Relaxed structures from a DFT study of SiF2 adsorbed on Si-terminated CoSi2(111)

They can include metastable forms and reference structures, such as a clean host or a free molecule. Learned potentials proposed many of the starting structures, and made any amorphous part.

A slab (Co36F2Si73), relaxed in rev-vdW-DF2 with the first 54 atoms held:
111
Lattice="11.3475 0 0 -5.6737 9.8272 0 0 0 27.5" pbc="T T F"
Si 0 2.184 6
Si 3.783 2.184 6
Si 7.565 2.184 6
Si -1.891 5.46 6
Si 1.891 5.46 6
Si 5.674 5.46 6
Si -3.782 8.735 6
Si 0 8.735 6
Si 3.783 8.735 6
Co 1.891 1.092 6.772
Co 5.674 1.092 6.772
Co 9.456 1.092 6.772
Co 0 4.368 6.772
Co 3.783 4.368 6.772
Co 7.565 4.368 6.772
Co -1.891 7.643 6.772
Co 1.891 7.643 6.772
Co 5.674 7.643 6.772
Si 0 0 7.544
Si 3.783 0 7.544
Si 7.565 0 7.544
Si -1.891 3.276 7.544
Si 1.891 3.276 7.544
Si 5.674 3.276 7.544
Si -3.783 6.552 7.544
Si 0 6.552 7.544
Si 3.783 6.552 7.544
Si 1.891 1.092 9.088
Si 5.674 1.092 9.088
Si 9.456 1.092 9.088
Si 0 4.368 9.088
Si 3.783 4.368 9.088
Si 7.565 4.368 9.088
Si -1.891 7.643 9.088
Si 1.891 7.643 9.088
Si 5.674 7.643 9.088
Co 0 0 9.861
Co 3.783 0 9.861
Co 7.565 0 9.861
Co -1.891 3.276 9.861
Co 1.891 3.276 9.861
Co 5.674 3.276 9.861
Co -3.783 6.552 9.861
Co 0 6.552 9.861
Co 3.783 6.552 9.861
Si 0 2.184 10.633
Si 3.783 2.184 10.633
Si 7.565 2.184 10.633
Si -1.891 5.46 10.633
Si 1.891 5.46 10.633
Si 5.674 5.46 10.633
Si -3.782 8.735 10.633
Si 0 8.735 10.633
Si 3.783 8.735 10.633
Si -1.875 3.25 12.197
Si 1.931 3.251 12.197
Si 5.7 3.257 12.176
Si -3.754 6.534 12.187
Si 0.029 6.547 12.193
Si 3.813 6.533 12.187
Si -5.646 9.808 12.186
Si -1.861 9.816 12.191
Si 1.918 9.814 12.191
Co 0.027 2.162 12.932
Co -1.862 5.445 12.928
Co 1.917 5.445 12.929
Co 5.701 5.444 12.938
Co -3.756 8.72 12.933
Co 0.025 8.736 12.949
Co 3.807 8.72 12.932
Co 3.823 2.166 12.965
Co 7.573 2.164 12.963
Si 1.917 1.08 13.713
Si 9.473 1.081 13.71
Si 0.022 4.351 13.701
Si 3.805 4.358 13.707
Si 7.587 4.356 13.706
Si -1.87 7.631 13.709
Si 1.912 7.632 13.709
Si 5.694 7.635 13.7
Si 5.694 1.079 13.767
Si 0.02 2.16 15.247
Si -1.871 5.442 15.239
Si 1.91 5.444 15.242
Si 5.693 5.477 15.235
Si -3.774 8.71 15.238
Si 3.812 8.711 15.237
Si 3.835 2.164 15.286
Si 7.548 2.164 15.286
Si 0.018 8.715 15.258
Co 1.917 1.076 16.015
Co 9.466 1.077 16.01
Co 0.018 4.35 16.003
Co 3.801 4.358 16.003
Co 7.583 4.359 16.003
Co -1.869 7.622 16.014
Co 1.903 7.623 16.014
Co 5.691 7.635 16.012
Co 5.689 1.019 16.204
Si -1.868 3.266 16.666
Si 1.893 3.266 16.673
Si -3.766 6.545 16.684
Si 0.012 6.522 16.69
Si 3.792 6.546 16.686
Si -5.662 9.822 16.697
Si -1.932 9.762 16.685
Si 1.96 9.765 16.684
Si 5.691 3.402 16.759
Si 5.675 1.591 18.317
F 6.92 1.536 19.329
F 4.425 1.556 19.324

A slab (Co36F2Si73), relaxed in rev-vdW-DF2 with the first 54 atoms held:
111
Lattice="11.3475 0 0 -5.6737 9.8272 0 0 0 27.5" pbc="T T F"
Si 0 2.184 6
Si 3.783 2.184 6
Si 7.565 2.184 6
Si -1.891 5.46 6
Si 1.891 5.46 6
Si 5.674 5.46 6
Si -3.782 8.735 6
Si 0 8.735 6
Si 3.783 8.735 6
Co 1.891 1.092 6.772
Co 5.674 1.092 6.772
Co 9.456 1.092 6.772
Co 0 4.368 6.772
Co 3.783 4.368 6.772
Co 7.565 4.368 6.772
Co -1.891 7.643 6.772
Co 1.891 7.643 6.772
Co 5.674 7.643 6.772
Si 0 0 7.544
Si 3.783 0 7.544
Si 7.565 0 7.544
Si -1.891 3.276 7.544
Si 1.891 3.276 7.544
Si 5.674 3.276 7.544
Si -3.783 6.552 7.544
Si 0 6.552 7.544
Si 3.783 6.552 7.544
Si 1.891 1.092 9.088
Si 5.674 1.092 9.088
Si 9.456 1.092 9.088
Si 0 4.368 9.088
Si 3.783 4.368 9.088
Si 7.565 4.368 9.088
Si -1.891 7.643 9.088
Si 1.891 7.643 9.088
Si 5.674 7.643 9.088
Co 0 0 9.861
Co 3.783 0 9.861
Co 7.565 0 9.861
Co -1.891 3.276 9.861
Co 1.891 3.276 9.861
Co 5.674 3.276 9.861
Co -3.783 6.552 9.861
Co 0 6.552 9.861
Co 3.783 6.552 9.861
Si 0 2.184 10.633
Si 3.783 2.184 10.633
Si 7.565 2.184 10.633
Si -1.891 5.46 10.633
Si 1.891 5.46 10.633
Si 5.674 5.46 10.633
Si -3.782 8.735 10.633
Si 0 8.735 10.633
Si 3.783 8.735 10.633
Si -1.854 3.253 12.194
Si 1.921 3.255 12.191
Si 5.689 3.253 12.197
Si -3.755 6.549 12.196
Si 0.027 6.537 12.188
Si 3.809 6.535 12.185
Si -5.641 9.811 12.191
Si -1.867 9.812 12.175
Si 1.917 9.811 12.188
Co 0.037 2.162 12.949
Co 7.592 2.169 12.929
Co -1.866 5.442 12.929
Co 1.916 5.443 12.933
Co 5.695 5.447 12.932
Co 0.024 8.721 12.937
Co 3.809 8.721 12.933
Co 3.796 2.158 12.964
Co -3.754 8.736 12.964
Si 5.695 1.078 13.706
Si 9.477 1.079 13.709
Si 0.021 4.355 13.709
Si 3.801 4.351 13.711
Si 7.582 4.357 13.702
Si -1.869 7.631 13.706
Si 1.915 7.629 13.697
Si 5.697 7.634 13.711
Si 1.911 1.08 13.766
Si 7.58 2.176 15.241
Si -1.877 5.449 15.24
Si 1.904 5.463 15.237
Si 5.683 5.454 15.247
Si 0.042 8.71 15.234
Si 3.785 8.721 15.238
Si 3.776 2.147 15.285
Si 0.011 2.177 15.259
Si -3.755 8.759 15.285
Co 5.691 1.082 16.003
Co 9.467 1.091 16.014
Co 0.006 4.358 16.014
Co 3.79 4.353 16.012
Co 7.577 4.36 16.005
Co -1.875 7.632 16.003
Co 1.909 7.633 16.009
Co 5.69 7.643 16.012
Co 1.854 1.113 16.205
Si 1.885 3.342 16.684
Si 5.69 3.279 16.667
Si 9.45 3.279 16.693
Si 0.012 6.541 16.683
Si 3.797 6.542 16.692
Si 7.57 6.535 16.667
Si 1.906 9.822 16.683
Si 5.613 9.799 16.684
Si -1.763 9.752 16.755
Si 2.347 0.831 18.317
F 2.938 1.933 19.324
F -3.99 9.603 19.329
